Relaxed structures: Pm-3m BaNbO3(100) on Fm-3m TiN(100)

5 cells of BaNbO3(100) on 9 of TiN(100), with [02-1] along [011]; the film is strained by −1.8% and −1.8% in the plane and +1.3% along its normal. The learned potential PET-MAD placed the film on the substrate, for up to three pairs of terminations. DFT then relaxed up to 6 Å on each side of the interface, with the rest of the substrate held and the rest of the film rigid, and the same atoms of each slab alone.

The interface (15 Ba, 54 N, 15 Nb, 45 O and 54 Ti atoms), relaxed in r2SCAN+rVV10:
183
Lattice="8.9787 0 0 0 8.9787 0 0 0 38.4" pbc="T T F"
N 0.001 0 7.562
N 2.994 0 7.562
N 5.987 0 7.562
N 0.001 2.993 7.562
N 2.994 2.993 7.562
N 5.987 2.993 7.562
N 0.001 5.985 7.562
N 2.994 5.985 7.562
N 5.987 5.985 7.562
Ti 1.496 1.494 7.745
Ti 4.489 1.494 7.745
Ti 7.482 1.494 7.745
Ti 1.496 4.487 7.745
Ti 4.489 4.487 7.745
Ti 7.482 4.487 7.745
Ti 1.496 7.48 7.745
Ti 4.489 7.48 7.745
Ti 7.482 7.48 7.745
N 1.496 1.495 9.726
N 4.489 1.495 9.726
N 7.482 1.495 9.726
Ti 2.991 2.991 9.746
Ti 5.984 2.991 9.746
Ti 8.976 2.991 9.746
N 1.496 4.488 9.726
N 4.489 4.488 9.726
N 7.482 4.488 9.726
Ti 2.991 5.984 9.746
Ti 5.984 5.984 9.746
Ti 8.976 5.984 9.746
N 1.496 7.481 9.726
N 4.489 7.481 9.726
N 7.482 7.481 9.726
Ti 2.991 8.977 9.746
Ti 5.984 8.977 9.746
Ti 8.976 8.977 9.746
Ti 1.494 1.496 11.826
Ti 4.487 1.496 11.826
Ti 7.48 1.496 11.826
Ti 1.494 4.489 11.826
Ti 4.487 4.489 11.826
Ti 7.48 4.489 11.826
Ti 1.494 7.482 11.826
Ti 4.487 7.482 11.826
Ti 7.48 7.482 11.826
N -0.001 2.992 11.855
N 2.992 2.992 11.855
N 5.985 2.992 11.855
N -0.001 5.984 11.855
N 2.992 5.984 11.855
N 5.985 5.984 11.855
N -0.001 8.977 11.855
N 2.992 8.977 11.855
N 5.985 8.977 11.855
Ti 2.986 0 13.948
N 4.488 1.496 13.936
Ti 2.992 2.997 13.948
Ti 5.989 2.992 13.948
N 1.5 4.494 13.907
N 7.486 4.484 13.907
Ti 8.977 5.985 13.917
N 1.49 7.486 13.907
N 7.476 7.476 13.907
Ti 5.984 8.973 13.948
Ti 8.976 0.009 13.972
N 1.508 1.502 13.967
N 7.468 1.49 13.967
Ti 0 2.982 13.972
N 4.494 4.476 13.967
Ti 3.001 5.987 13.972
Ti 5.974 5.983 13.972
N 4.482 7.495 13.967
Ti 4.488 1.496 16.046
Ti 7.449 4.424 15.983
Ti 1.56 4.458 15.984
N 8.978 5.985 15.961
Ti 1.525 7.546 15.984
Ti 7.417 7.513 15.983
N 2.994 0.023 16.091
N 5.96 0.001 16.09
N 8.961 0.006 16.078
Ti 1.522 1.519 16.133
Ti 7.454 1.471 16.132
N 0.015 2.985 16.076
N 3.015 2.99 16.09
N 5.982 2.968 16.09
Ti 4.512 4.462 16.132
N 2.998 6.002 16.077
N 5.977 5.969 16.076
Ti 4.464 7.509 16.133
Ti 8.976 5.983 17.853
Ti 0.096 3.16 18.069
N 7.54 4.444 18.08
N 1.538 4.548 18.082
Ti 6.155 5.887 18.072
Ti 2.823 6.084 18.072
N 7.437 7.423 18.081
N 1.436 7.524 18.083
Ti 8.878 8.807 18.074
N 4.489 1.497 18.156
Ti 2.87 0.147 18.252
N 7.52 1.352 18.278
N 1.457 1.642 18.28
Ti 6.106 2.848 18.251
Ti 3.138 3.115 18.252
N 4.634 4.529 18.279
N 4.344 7.444 18.279
Ti 5.839 8.858 18.252
O 2.716 0.503 20.415
Nb 7.244 0.724 20.409
Nb 1.74 2.283 20.412
O 6.264 2.501 20.413
O 3.494 3.276 20.415
Nb 5.274 4.256 20.412
Nb 3.715 7.73 20.41
O 5.492 8.706 20.413
O 0.719 4.105 20.608
O 7.089 5.282 20.599
O 1.891 6.706 20.609
O 8.272 7.885 20.6
Nb 0.009 5.997 20.691
O 0 1.507 20.773
O 4.488 5.99 20.773
Ba 4.492 1.503 22.463
Ba 8.037 3.302 22.548
Ba 6.289 6.935 22.548
Ba 0.946 8.686 22.549
O 7.112 0.626 22.59
O 1.872 2.378 22.59
O 5.369 4.123 22.59
Ba 2.695 5.047 22.55
O 8.974 5.99 22.642
O 3.616 7.862 22.59
Nb 7.18 0.608 24.616
O 0.002 1.503 24.63
Nb 1.803 2.397 24.616
Nb 5.386 4.191 24.617
O 4.492 5.992 24.63
O 1.808 6.885 24.649
Nb 3.598 7.792 24.616
O 2.702 0.603 24.673
O 6.281 2.402 24.672
O 3.593 3.292 24.673
O 0.895 4.186 24.651
O 7.174 5.099 24.652
Nb 0.002 5.992 24.676
O 8.088 7.798 24.651
O 5.391 8.692 24.673
O 7.185 0.606 26.704
Ba 4.492 1.502 26.678
O 1.798 2.401 26.704
Ba 8.083 3.297 26.678
O 5.39 4.197 26.704
Ba 2.696 5.093 26.678
O 0.002 5.993 26.704
Ba 6.287 6.889 26.678
O 3.594 7.788 26.704
Ba 0.9 8.685 26.678
O 2.697 0.605 28.781
Nb 7.186 0.606 28.776
O 0.002 1.504 28.782
Nb 1.799 2.401 28.776
O 6.288 2.401 28.781
O 3.593 3.3 28.782
O 0.901 4.197 28.781
Nb 5.39 4.197 28.776
O 7.185 5.096 28.782
Nb 0.003 5.993 28.776
O 4.492 5.992 28.781
O 1.798 6.891 28.782
Nb 3.594 7.789 28.776
O 8.084 7.788 28.781
O 5.389 8.687 28.782
O 7.184 0.603 30.821
Ba 4.496 1.506 30.772
O 1.796 2.398 30.821
Ba 8.088 3.302 30.772
O 5.388 4.194 30.821
Ba 2.701 5.098 30.772
O 0.001 5.99 30.821
Ba 6.292 6.894 30.772
O 3.592 7.785 30.821
Ba 0.905 8.689 30.772

The strained slab of Pm-3m BaNbO3(100) alone (15 Ba, 15 Nb and 45 O atoms), relaxed in r2SCAN+rVV10:
75
Lattice="8.9787 0 0 0 8.9787 0 0 0 24" pbc="T T F"
O 2.696 0.604 6.864
Nb 7.186 0.604 6.948
O 0.002 1.502 6.863
Nb 1.798 2.4 6.948
O 6.288 2.399 6.864
O 3.594 3.298 6.864
O 0.901 4.195 6.864
Nb 5.39 4.195 6.948
O 7.185 5.094 6.864
Nb 0.003 5.991 6.948
O 4.492 5.991 6.864
O 1.798 6.889 6.864
Nb 3.594 7.787 6.947
O 8.083 7.787 6.864
O 5.39 8.685 6.864
O 7.185 0.603 8.894
Ba 4.491 1.501 8.864
O 1.798 2.398 8.895
Ba 8.083 3.297 8.864
O 5.389 4.194 8.895
Ba 2.696 5.092 8.864
O 0.002 5.99 8.895
Ba 6.287 6.888 8.864
O 3.594 7.786 8.894
Ba 0.9 8.683 8.864
O 2.696 0.602 10.967
Nb 7.186 0.602 10.972
O 0.003 1.5 10.968
Nb 1.799 2.398 10.972
O 6.288 2.398 10.968
O 3.594 3.296 10.967
O 0.901 4.194 10.968
Nb 5.39 4.194 10.972
O 7.186 5.092 10.968
Nb 0.003 5.989 10.972
O 4.492 5.989 10.967
O 1.799 6.888 10.967
Nb 3.594 7.785 10.972
O 8.084 7.785 10.967
O 5.39 8.683 10.967
O 7.186 0.603 13.038
Ba 4.492 1.499 13.011
O 1.799 2.398 13.038
Ba 8.084 3.294 13.011
O 5.39 4.194 13.038
Ba 2.696 5.09 13.011
O 0.003 5.99 13.038
Ba 6.288 6.886 13.011
O 3.595 7.785 13.038
Ba 0.901 8.682 13.011
O 2.697 0.602 15.115
Nb 7.187 0.603 15.109
O 0.002 1.501 15.115
Nb 1.799 2.398 15.109
O 6.289 2.398 15.115
O 3.594 3.297 15.115
O 0.901 4.194 15.115
Nb 5.391 4.194 15.109
O 7.185 5.093 15.115
Nb 0.004 5.99 15.109
O 4.493 5.989 15.115
O 1.798 6.888 15.115
Nb 3.595 7.786 15.109
O 8.085 7.785 15.115
O 5.39 8.684 15.115
Ba 4.497 1.503 17.105
Ba 8.089 3.299 17.105
Ba 2.701 5.095 17.105
Ba 6.293 6.891 17.105
Ba 0.906 8.686 17.105
O 7.184 0.6 17.155
O 1.797 2.395 17.155
O 5.389 4.191 17.155
O 0.001 5.987 17.155
O 3.593 7.782 17.155

The interface (15 Ba, 54 N, 15 Nb, 45 O and 54 Ti atoms), relaxed in r2SCAN+rVV10:
183
Lattice="8.9787 0 0 0 8.9787 0 0 0 38.4" pbc="T T F"
N 0.001 0 7.207
N 2.994 0 7.207
N 5.987 0 7.207
N 0.001 2.993 7.207
N 2.994 2.993 7.207
N 5.987 2.993 7.207
N 0.001 5.985 7.207
N 2.994 5.985 7.207
N 5.987 5.985 7.207
Ti 1.496 1.494 7.389
Ti 4.489 1.494 7.389
Ti 7.482 1.494 7.389
Ti 1.496 4.487 7.389
Ti 4.489 4.487 7.389
Ti 7.482 4.487 7.389
Ti 1.496 7.48 7.389
Ti 4.489 7.48 7.389
Ti 7.482 7.48 7.389
N 1.496 1.495 9.37
N 4.489 1.495 9.37
N 7.482 1.495 9.37
Ti 2.991 2.991 9.39
Ti 5.984 2.991 9.39
Ti 8.976 2.991 9.39
N 1.496 4.488 9.37
N 4.489 4.488 9.37
N 7.482 4.488 9.37
Ti 2.991 5.984 9.39
Ti 5.984 5.984 9.39
Ti 8.976 5.984 9.39
N 1.496 7.481 9.37
N 4.489 7.481 9.37
N 7.482 7.481 9.37
Ti 2.991 8.977 9.39
Ti 5.984 8.977 9.39
Ti 8.976 8.977 9.39
Ti 1.494 1.496 11.47
Ti 4.487 1.496 11.47
Ti 7.48 1.496 11.47
N -0.001 2.992 11.5
N 2.992 2.992 11.5
N 5.985 2.992 11.5
Ti 1.494 4.489 11.47
Ti 4.487 4.489 11.47
Ti 7.48 4.489 11.47
N -0.001 5.984 11.5
N 2.992 5.984 11.5
N 5.985 5.984 11.5
Ti 1.494 7.482 11.47
Ti 4.487 7.482 11.47
Ti 7.48 7.482 11.47
N -0.001 8.977 11.5
N 2.992 8.977 11.5
N 5.985 8.977 11.5
Ti 0.006 -0.001 13.607
Ti 5.976 0.001 13.605
N 1.493 1.498 13.565
N 4.488 1.498 13.565
N 7.481 1.492 13.559
Ti 2.992 2.986 13.605
Ti 5.99 2.994 13.616
Ti 8.974 2.996 13.612
N 1.498 4.489 13.555
N 4.484 4.488 13.559
N 7.481 4.489 13.565
Ti 2.993 5.994 13.607
Ti 5.984 5.979 13.612
Ti 8.973 5.984 13.61
N 1.493 7.479 13.566
N 4.49 7.481 13.565
N 7.479 7.485 13.555
Ti 2.989 8.978 13.628
Ti 7.49 1.523 15.645
Ti 1.473 4.499 15.639
Ti 4.516 4.479 15.646
Ti 7.473 7.458 15.639
N 2.993 0.003 15.724
N 5.995 0.004 15.685
Ti 1.505 1.47 15.658
Ti 4.468 1.484 15.657
N 0.008 2.991 15.698
N 2.985 3.002 15.684
N 5.978 2.982 15.703
Ti 7.473 4.485 15.662
N 0.002 5.993 15.695
N 2.997 5.973 15.689
N 5.975 5.993 15.699
Ti 1.521 7.499 15.66
Ti 4.467 7.503 15.658
N 8.965 8.972 15.689
Ti 6.005 0.018 17.624
Ti 2.966 3.01 17.624
Ti 3.016 5.964 17.636
Ti 8.956 8.948 17.635
Ti 2.986 0.009 17.727
Ti 0.015 3.014 17.659
Ti 5.999 2.972 17.672
Ti 5.966 5.981 17.661
Ti 8.967 5.998 17.652
N 1.476 1.505 17.944
N 4.489 1.51 17.942
N 7.502 1.48 17.889
N 1.508 4.508 17.865
N 4.475 4.466 17.888
N 1.491 7.465 17.95
N 4.502 7.486 17.944
N 7.46 7.49 17.865
N 7.482 4.494 17.953
Ba 0.229 1.108 20.808
Ba 3.852 2.86 20.816
Ba 7.407 4.656 20.839
Ba 1.969 6.484 20.815
Ba 5.577 8.208 20.82
O 2.914 0.157 20.979
O 6.485 2.01 21.009
O 1.081 3.747 21.014
O 4.728 5.572 21.014
O 8.313 7.342 21.016
Nb 2.909 0.173 22.926
Nb 6.5 1.968 22.934
Nb 1.115 3.765 22.934
Nb 4.702 5.56 22.936
Nb 8.295 7.36 22.935
O 7.397 0.176 22.965
O 4.703 1.069 22.964
O 2.015 1.966 22.965
O 8.296 2.863 22.994
O 5.597 3.765 22.994
O 2.909 4.661 22.966
O 0.219 5.562 22.99
O 6.499 6.464 22.989
O 3.805 7.358 22.973
O 1.115 8.258 22.973
O 2.91 0.175 25.007
Ba 0.216 1.072 25.045
O 6.497 1.963 25.017
Ba 3.807 2.866 25.046
O 1.119 3.762 25.018
Ba 7.398 4.663 25.046
O 4.699 5.563 25.019
Ba 2.01 6.46 25.045
O 8.297 7.363 25.019
Ba 5.601 8.255 25.046
Nb 2.909 0.174 27.086
O 7.397 0.173 27.093
O 4.703 1.073 27.094
O 2.01 1.969 27.093
Nb 6.5 1.969 27.086
O 8.295 2.869 27.094
Nb 1.113 3.765 27.086
O 5.601 3.765 27.093
O 2.907 4.664 27.094
O 0.214 5.561 27.093
Nb 4.705 5.561 27.086
O 6.499 6.46 27.094
O 3.805 7.356 27.093
Nb 8.296 7.357 27.086
O 1.112 8.256 27.094
O 2.906 0.173 29.172
Ba 0.212 1.072 29.193
O 6.498 1.969 29.172
Ba 3.804 2.867 29.193
O 1.111 3.764 29.172
Ba 7.395 4.663 29.193
O 4.702 5.56 29.172
Ba 2.008 6.459 29.193
O 8.293 7.356 29.172
Ba 5.599 8.255 29.193
Nb 2.905 0.176 31.131
Nb 6.497 1.972 31.131
Nb 1.109 3.768 31.131
Nb 4.701 5.564 31.131
Nb 8.292 7.359 31.131
O 7.397 0.177 31.207
O 4.7 1.074 31.209
O 2.009 1.972 31.207
O 8.292 2.87 31.209
O 5.601 3.768 31.207
O 2.905 4.665 31.209
O 0.214 5.564 31.207
O 6.496 6.461 31.209
O 3.805 7.36 31.207
O 1.109 8.257 31.209

The strained slab of Pm-3m BaNbO3(100) alone (15 Ba, 15 Nb and 45 O atoms), relaxed in r2SCAN+rVV10:
75
Lattice="8.9787 0 0 0 8.9787 0 0 0 24" pbc="T T F"
O 2.909 0.176 6.9
Ba 0.216 1.075 6.872
O 6.5 1.972 6.9
Ba 3.808 2.871 6.872
O 1.113 3.767 6.9
Ba 7.399 4.667 6.872
O 4.704 5.563 6.9
Ba 2.012 6.463 6.872
O 8.296 7.359 6.9
Ba 5.604 8.258 6.872
Nb 2.909 0.177 8.89
O 7.399 0.176 8.895
O 4.705 1.074 8.895
O 2.011 1.972 8.895
Nb 6.501 1.972 8.89
O 8.296 2.87 8.895
Nb 1.114 3.768 8.89
O 5.603 3.768 8.895
O 2.909 4.666 8.895
O 0.216 5.564 8.895
Nb 4.705 5.564 8.89
O 6.501 6.462 8.895
O 3.807 7.359 8.895
Nb 8.296 7.36 8.89
O 1.113 8.257 8.895
O 2.909 0.176 10.957
Ba 0.216 1.074 11.012
O 6.501 1.972 10.957
Ba 3.807 2.87 11.012
O 1.114 3.768 10.957
Ba 7.399 4.666 11.012
O 4.705 5.564 10.957
Ba 2.011 6.462 11.012
O 8.297 7.359 10.957
Ba 5.603 8.257 11.012
Nb 2.91 0.176 13.03
O 7.398 0.176 13.037
O 4.704 1.075 13.038
O 2.011 1.972 13.037
Nb 6.501 1.972 13.03
O 8.296 2.871 13.038
Nb 1.114 3.768 13.03
O 5.602 3.768 13.037
O 2.908 4.667 13.038
O 0.215 5.563 13.037
Nb 4.705 5.564 13.03
O 6.5 6.463 13.038
O 3.806 7.359 13.037
Nb 8.297 7.359 13.03
O 1.113 8.258 13.038
O 2.907 0.176 15.116
Ba 0.213 1.075 15.137
O 6.499 1.972 15.116
Ba 3.804 2.87 15.137
O 1.111 3.767 15.116
Ba 7.396 4.666 15.137
O 4.703 5.563 15.116
Ba 2.009 6.462 15.137
O 8.294 7.359 15.116
Ba 5.6 8.258 15.137
Nb 2.906 0.179 17.074
Nb 6.497 1.975 17.074
Nb 1.11 3.771 17.074
Nb 4.702 5.566 17.074
Nb 8.293 7.362 17.074
O 7.397 0.179 17.15
O 4.701 1.077 17.153
O 2.01 1.975 17.15
O 8.293 2.873 17.153
O 5.602 3.771 17.15
O 2.905 4.668 17.153
O 0.214 5.567 17.15
O 6.497 6.464 17.153
O 3.806 7.362 17.15
O 1.11 8.26 17.153
